Relaxed structures from a DFT study of InMe3 adsorbed on 4H-SiC(0001), with one H on each top Si atom

They can include metastable forms and reference structures, such as a clean host or a free molecule. Learned potentials proposed many of the starting structures, and made any amorphous part.

A slab (C51H33InSi48), relaxed in r2SCAN+rVV10 with the first 36 atoms held:
133
Lattice="10.6518 0 0 -5.3259 9.2248 0 0 0 32" pbc="T T F"
H 0 0 5
H 5.326 0 5
H 2.663 1.537 5
H 7.989 1.537 5
H 0 3.075 5
H 5.326 3.075 5
H -2.663 4.612 5
H 2.663 4.612 5
H 0 6.15 5
H 5.326 6.15 5
H -2.663 7.687 5
H 2.663 7.687 5
C 0 0 6.098
C 5.326 0 6.098
C 2.663 1.537 6.098
C 7.989 1.537 6.098
C 0 3.075 6.098
C 5.326 3.075 6.098
C -2.663 4.612 6.098
C 2.663 4.612 6.098
C 0 6.15 6.098
C 5.326 6.15 6.098
C -2.663 7.687 6.098
C 2.663 7.687 6.098
Si 3.551 0 6.729
Si 8.877 0 6.729
Si 0.888 1.537 6.729
Si 6.213 1.537 6.729
Si -1.775 3.075 6.729
Si 3.551 3.075 6.729
Si 0.888 4.612 6.729
Si 6.213 4.612 6.729
Si -1.775 6.15 6.729
Si 3.551 6.15 6.729
Si -4.438 7.687 6.729
Si 0.888 7.687 6.729
C 3.551 0 8.617
C 8.877 0 8.617
C 0.888 1.537 8.617
C 6.214 1.537 8.617
C -1.775 3.075 8.617
C 3.551 3.075 8.617
C 0.888 4.612 8.617
C 6.214 4.612 8.617
C -1.775 6.15 8.617
C 3.551 6.15 8.617
C -4.438 7.687 8.617
C 0.888 7.687 8.617
Si 0 0 9.246
Si 5.326 0 9.246
Si 2.663 1.537 9.246
Si 7.989 1.537 9.246
Si 0 3.075 9.246
Si 5.326 3.075 9.246
Si -2.663 4.612 9.246
Si 2.663 4.612 9.246
Si 0 6.15 9.246
Si 5.326 6.15 9.246
Si -2.663 7.687 9.246
Si 2.663 7.687 9.246
C 0 0 11.128
C 5.326 0 11.13
C 2.663 1.537 11.129
C 7.989 1.537 11.129
C 0 3.075 11.129
C 5.326 3.075 11.13
C -2.663 4.612 11.129
C 2.663 4.612 11.129
C 0 6.15 11.13
C 5.326 6.15 11.129
C -2.662 7.687 11.129
C 2.663 7.687 11.129
Si 1.775 -0.001 11.764
Si 7.102 -0.001 11.763
Si -0.887 1.537 11.764
Si 4.438 1.537 11.763
Si 1.775 3.075 11.764
Si 7.102 3.075 11.763
Si -0.887 4.612 11.765
Si 4.438 4.613 11.763
Si 1.776 6.15 11.765
Si -3.55 6.15 11.763
Si -0.888 7.687 11.765
Si 4.438 7.688 11.764
C 1.775 0 13.655
C -0.887 1.537 13.655
C 4.438 1.537 13.658
C 1.774 3.075 13.654
C 7.102 3.075 13.658
C -0.888 4.612 13.658
C 4.438 4.612 13.658
C 1.776 6.149 13.658
C -3.55 6.151 13.653
C -0.887 7.688 13.658
C 4.438 7.688 13.655
C 1.776 9.223 13.654
Si 0 0 14.275
Si 2.66 1.538 14.273
Si 7.99 1.534 14.273
Si 0 3.074 14.275
Si 5.326 3.075 14.255
Si -2.663 4.615 14.274
Si 2.661 4.61 14.274
Si 0 6.15 14.276
Si 5.328 6.153 14.273
Si -2.663 7.688 14.275
Si 2.664 7.687 14.275
Si 0.003 9.224 14.274
H 0 0 15.765
H 5.336 0.004 15.764
H 2.658 1.541 15.76
H 7.988 1.531 15.76
H 0 3.073 15.765
H 5.327 3.075 15.761
H 2.662 4.602 15.764
H 7.981 4.619 15.764
H 0 6.15 15.766
H 5.332 6.152 15.759
H -2.664 7.688 15.765
H 2.665 7.688 15.765
H 4.01 0.699 17.783
H 8.059 3.128 17.781
H 3.928 5.42 17.782
H 7.584 1.464 18.178
H 2.806 1.944 18.175
H 5.609 5.842 18.173
In 5.333 3.083 18.264
C 3.794 1.556 18.42
C 7.425 2.514 18.421
C 4.78 5.179 18.419
H 3.775 1.204 19.455
H 7.741 2.676 19.455
H 4.485 5.372 19.454

A slab (C51H33InSi48), relaxed in r2SCAN+rVV10 with the first 36 atoms held:
133
Lattice="10.6518 0 0 -5.3259 9.2248 0 0 0 32" pbc="T T F"
H 0 0 5
H 5.326 0 5
H 2.663 1.537 5
H 7.989 1.537 5
H 0 3.075 5
H 5.326 3.075 5
H -2.663 4.612 5
H 2.663 4.612 5
H 0 6.15 5
H 5.326 6.15 5
H -2.663 7.687 5
H 2.663 7.687 5
C 0 0 6.098
C 5.326 0 6.098
C 2.663 1.537 6.098
C 7.989 1.537 6.098
C 0 3.075 6.098
C 5.326 3.075 6.098
C -2.663 4.612 6.098
C 2.663 4.612 6.098
C 0 6.15 6.098
C 5.326 6.15 6.098
C -2.663 7.687 6.098
C 2.663 7.687 6.098
Si 3.551 0 6.729
Si 8.877 0 6.729
Si 0.888 1.537 6.729
Si 6.213 1.537 6.729
Si -1.775 3.075 6.729
Si 3.551 3.075 6.729
Si 0.888 4.612 6.729
Si 6.213 4.612 6.729
Si -1.775 6.15 6.729
Si 3.551 6.15 6.729
Si -4.438 7.687 6.729
Si 0.888 7.687 6.729
C 3.551 0 8.617
C 8.877 0 8.617
C 0.888 1.537 8.617
C 6.214 1.537 8.617
C -1.775 3.075 8.617
C 3.551 3.075 8.617
C 0.888 4.612 8.617
C 6.214 4.612 8.617
C -1.775 6.15 8.617
C 3.551 6.15 8.617
C -4.438 7.687 8.617
C 0.888 7.687 8.617
Si 0 0 9.246
Si 5.326 0 9.246
Si 2.663 1.537 9.246
Si 7.989 1.537 9.246
Si 0 3.075 9.246
Si 5.326 3.074 9.246
Si -2.663 4.612 9.245
Si 2.663 4.612 9.246
Si 0 6.15 9.246
Si 5.326 6.15 9.246
Si -2.663 7.687 9.246
Si 2.663 7.687 9.246
C 0 0 11.129
C 5.326 0 11.129
C 2.663 1.537 11.13
C 7.989 1.537 11.129
C 0 3.075 11.13
C 5.326 3.074 11.13
C -2.663 4.612 11.129
C 2.663 4.612 11.129
C 0 6.15 11.13
C 5.326 6.15 11.13
C -2.663 7.687 11.13
C 2.663 7.687 11.128
Si 1.775 0 11.765
Si -0.887 1.537 11.764
Si 4.438 1.537 11.765
Si 1.776 3.075 11.765
Si 7.101 3.074 11.762
Si -0.887 4.612 11.762
Si 4.438 4.612 11.765
Si 1.776 6.15 11.764
Si -3.551 6.15 11.762
Si -0.888 7.687 11.765
Si 4.438 7.688 11.764
Si 1.775 9.224 11.764
C 1.775 -0.001 13.657
C -0.887 1.537 13.656
C 4.439 1.537 13.657
C 1.775 3.075 13.657
C 7.101 3.075 13.655
C -0.887 4.612 13.656
C 4.438 4.612 13.656
C -3.551 6.149 13.656
C 1.776 6.149 13.654
C -0.888 7.687 13.656
C 4.438 7.688 13.654
C 1.775 9.224 13.654
Si -0.001 -0.001 14.276
Si 5.327 -0.001 14.276
Si 2.663 1.537 14.275
Si 7.989 1.535 14.273
Si 0 3.074 14.274
Si 5.325 3.075 14.274
Si -2.663 4.612 14.253
Si 2.663 4.613 14.276
Si 0.002 6.151 14.273
Si 5.324 6.151 14.273
Si -2.662 7.688 14.274
Si 2.663 7.687 14.275
H 10.65 -0.001 15.766
H 2.663 1.537 15.765
H 7.985 1.535 15.759
H -0.002 3.082 15.765
H 5.334 3.072 15.764
H -2.663 4.611 15.759
H 2.664 4.614 15.766
H 0.004 6.147 15.76
H 5.327 6.154 15.76
H -2.668 7.682 15.764
H 2.663 7.687 15.765
H 0.001 9.223 15.766
H 9.357 2.238 17.798
H 5.248 4.581 17.794
H -1.324 6.966 17.8
H 7.664 1.84 18.159
H -0.133 5.698 18.16
H 5.75 6.243 18.166
In 7.977 4.594 18.266
C 8.498 2.489 18.422
C 5.894 5.194 18.423
C -1.113 6.097 18.423
H 8.773 2.288 19.461
H 5.581 5.051 19.46
H -1.075 6.434 19.462

A slab (C51H33InSi48), relaxed in r2SCAN+rVV10 with the first 36 atoms held:
133
Lattice="10.6518 0 0 -5.3259 9.2248 0 0 0 32" pbc="T T F"
H 0 0 5
H 5.326 0 5
H 2.663 1.537 5
H 7.989 1.537 5
H 0 3.075 5
H 5.326 3.075 5
H -2.663 4.612 5
H 2.663 4.612 5
H 0 6.15 5
H 5.326 6.15 5
H -2.663 7.687 5
H 2.663 7.687 5
C 0 0 6.098
C 5.326 0 6.098
C 2.663 1.537 6.098
C 7.989 1.537 6.098
C 0 3.075 6.098
C 5.326 3.075 6.098
C -2.663 4.612 6.098
C 2.663 4.612 6.098
C 0 6.15 6.098
C 5.326 6.15 6.098
C -2.663 7.687 6.098
C 2.663 7.687 6.098
Si 3.551 0 6.729
Si 8.877 0 6.729
Si 0.888 1.537 6.729
Si 6.213 1.537 6.729
Si -1.775 3.075 6.729
Si 3.551 3.075 6.729
Si 0.888 4.612 6.729
Si 6.213 4.612 6.729
Si -1.775 6.15 6.729
Si 3.551 6.15 6.729
Si -4.438 7.687 6.729
Si 0.888 7.687 6.729
C 3.551 0 8.617
C 8.877 0 8.617
C 0.888 1.537 8.617
C 6.214 1.537 8.617
C -1.775 3.075 8.617
C 3.551 3.075 8.617
C 0.888 4.612 8.617
C 6.213 4.612 8.617
C -1.775 6.15 8.617
C 3.551 6.15 8.617
C -4.438 7.687 8.617
C 0.888 7.687 8.617
Si 0 0 9.246
Si 5.326 0 9.246
Si 2.663 1.537 9.246
Si 7.989 1.537 9.246
Si 0 3.074 9.245
Si 5.326 3.075 9.246
Si -2.663 4.612 9.245
Si 2.663 4.612 9.246
Si 0 6.15 9.245
Si 5.326 6.15 9.246
Si -2.663 7.687 9.246
Si 2.663 7.687 9.246
C 0 0 11.13
C 5.326 0 11.13
C 2.664 1.537 11.129
C 7.989 1.537 11.13
C 0 3.074 11.128
C 5.326 3.074 11.13
C -2.663 4.612 11.128
C 2.663 4.612 11.13
C 5.326 6.15 11.13
C 0 6.15 11.128
C -2.663 7.687 11.13
C 2.663 7.687 11.129
Si 1.775 0 11.764
Si 7.101 -0.001 11.764
Si -0.887 1.537 11.764
Si 4.439 1.537 11.765
Si 1.776 3.075 11.764
Si 7.101 3.075 11.764
Si -0.887 4.612 11.76
Si 4.439 4.612 11.764
Si -3.551 6.15 11.764
Si 1.776 6.15 11.764
Si -0.887 7.687 11.764
Si 4.439 7.687 11.765
C 1.775 0.001 13.655
C -0.887 1.537 13.657
C 4.439 1.537 13.658
C 1.775 3.075 13.657
C 7.102 3.075 13.657
C -0.887 4.612 13.651
C 4.44 4.612 13.655
C -3.55 6.149 13.657
C 1.775 6.149 13.657
C -0.887 7.687 13.657
C 4.439 7.687 13.658
C 1.775 9.224 13.655
Si 0.001 0 14.275
Si 5.327 -0.001 14.275
Si 2.663 1.537 14.275
Si 7.988 1.535 14.274
Si 0 3.076 14.267
Si 5.326 3.075 14.275
Si -2.661 4.612 14.267
Si 2.665 4.612 14.274
Si 0 6.148 14.267
Si 5.326 6.149 14.275
Si -2.664 7.689 14.274
Si 2.663 7.687 14.275
H 0.001 0.003 15.766
H 2.66 1.538 15.766
H 7.985 1.53 15.761
H -0.008 3.088 15.761
H 5.328 3.078 15.766
H -2.646 4.612 15.761
H 2.671 4.612 15.761
H -0.008 6.135 15.761
H 5.328 6.147 15.766
H -2.667 7.694 15.761
H 2.66 7.687 15.766
H 0.002 9.221 15.766
H 9.239 1.923 17.93
H 7.698 2.807 17.934
H 1.703 3.728 17.934
H 1.701 5.506 17.929
H -2.96 6.413 17.929
H -1.422 7.304 17.935
In -0.891 4.614 18.293
C 8.68 2.733 18.4
C 1.278 4.618 18.4
C -1.98 6.491 18.4
H 8.536 2.476 19.453
H 1.573 4.621 19.453
H -2.13 6.743 19.453

A slab (C51H33InSi48), relaxed in r2SCAN+rVV10 with the first 36 atoms held:
133
Lattice="10.6518 0 0 -5.3259 9.2248 0 0 0 32" pbc="T T F"
H 0 0 5
H 5.326 0 5
H 2.663 1.537 5
H 7.989 1.537 5
H 0 3.075 5
H 5.326 3.075 5
H -2.663 4.612 5
H 2.663 4.612 5
H 0 6.15 5
H 5.326 6.15 5
H -2.663 7.687 5
H 2.663 7.687 5
C 0 0 6.098
C 5.326 0 6.098
C 2.663 1.537 6.098
C 7.989 1.537 6.098
C 0 3.075 6.098
C 5.326 3.075 6.098
C -2.663 4.612 6.098
C 2.663 4.612 6.098
C 0 6.15 6.098
C 5.326 6.15 6.098
C -2.663 7.687 6.098
C 2.663 7.687 6.098
Si 3.551 0 6.729
Si 8.877 0 6.729
Si 0.888 1.537 6.729
Si 6.213 1.537 6.729
Si -1.775 3.075 6.729
Si 3.551 3.075 6.729
Si 0.888 4.612 6.729
Si 6.213 4.612 6.729
Si -1.775 6.15 6.729
Si 3.551 6.15 6.729
Si -4.438 7.687 6.729
Si 0.888 7.687 6.729
C 3.551 0 8.617
C 8.877 0 8.617
C 0.888 1.537 8.617
C 6.214 1.537 8.617
C -1.775 3.075 8.617
C 3.551 3.075 8.617
C 0.888 4.612 8.617
C 6.214 4.612 8.617
C -1.775 6.15 8.617
C 3.551 6.15 8.617
C -4.438 7.687 8.617
C 0.888 7.687 8.617
Si 0 0 9.246
Si 5.326 0 9.245
Si 2.663 1.537 9.246
Si 7.989 1.538 9.246
Si 0 3.075 9.247
Si 5.326 3.075 9.246
Si -2.663 4.612 9.246
Si 2.663 4.612 9.246
Si 0 6.149 9.246
Si 5.326 6.15 9.245
Si -2.663 7.687 9.246
Si 2.663 7.687 9.246
C 0 0 11.129
C 5.326 0 11.127
C 2.663 1.538 11.129
C 7.989 1.538 11.129
C 0 3.075 11.13
C 5.326 3.075 11.129
C -2.663 4.612 11.129
C 2.663 4.612 11.129
C 0 6.149 11.129
C 5.326 6.15 11.129
C -2.663 7.687 11.129
C 2.663 7.687 11.129
Si 1.775 0 11.764
Si 7.101 0.001 11.763
Si -0.888 1.537 11.765
Si 4.438 1.536 11.763
Si 1.775 3.075 11.765
Si 7.102 3.075 11.764
Si -0.888 4.612 11.765
Si 4.438 4.612 11.762
Si -3.55 6.15 11.762
Si 1.775 6.149 11.764
Si -0.887 7.687 11.763
Si 4.438 7.688 11.762
C 1.775 0.001 13.655
C 7.101 0.001 13.653
C -0.887 1.537 13.658
C 4.438 1.536 13.653
C 1.776 3.075 13.658
C 7.102 3.075 13.655
C -0.888 4.612 13.658
C 4.438 4.612 13.656
C -3.551 6.15 13.656
C 1.775 6.149 13.655
C -0.886 7.687 13.653
C 4.438 7.687 13.656
Si 0.001 0 14.275
Si 5.326 0 14.274
Si 2.664 1.537 14.275
Si 7.988 1.537 14.275
Si 0 3.075 14.276
Si 5.327 3.071 14.272
Si 2.663 4.613 14.275
Si 7.988 4.611 14.275
Si 5.326 6.15 14.253
Si 0 6.151 14.275
Si -2.66 7.689 14.272
Si 2.66 7.688 14.271
H 5.326 0 15.764
H 2.666 1.536 15.765
H 7.986 1.536 15.765
H 0 3.074 15.766
H 5.324 3.069 15.757
H 2.671 4.615 15.766
H 7.982 4.617 15.766
H 5.324 6.15 15.759
H 0.001 6.153 15.765
H -2.657 7.688 15.758
H 2.661 7.692 15.757
H 5.324 9.216 15.766
H 6.419 3.659 17.885
H 2.563 6.431 17.867
H -3.761 8.389 17.875
H 4.663 3.468 18.075
H -2.716 6.967 18.077
H 3.265 8.05 18.077
In 5.291 6.162 18.266
C 5.541 4.009 18.428
C 3.297 7.016 18.422
C -3.625 7.457 18.424
H 5.684 3.768 19.485
H 3.01 7.001 19.476
H -3.492 7.709 19.48

The free adsorbate (C3H9In), relaxed in r2SCAN+rVV10:
13
C3H9In
In -0.001 0 -0.012
C -1.541 -1.528 -0.007
H -1.5 -2.085 0.931
H -1.368 -2.239 -0.816
H -2.538 -1.104 -0.115
C -0.551 2.099 -0.007
H -1.27 2.303 -0.801
H 0.314 2.747 -0.137
H -1.031 2.349 0.942
C 2.091 -0.571 0
H 2.551 -0.26 0.94
H 2.221 -1.647 -0.111
H 2.624 -0.065 -0.807
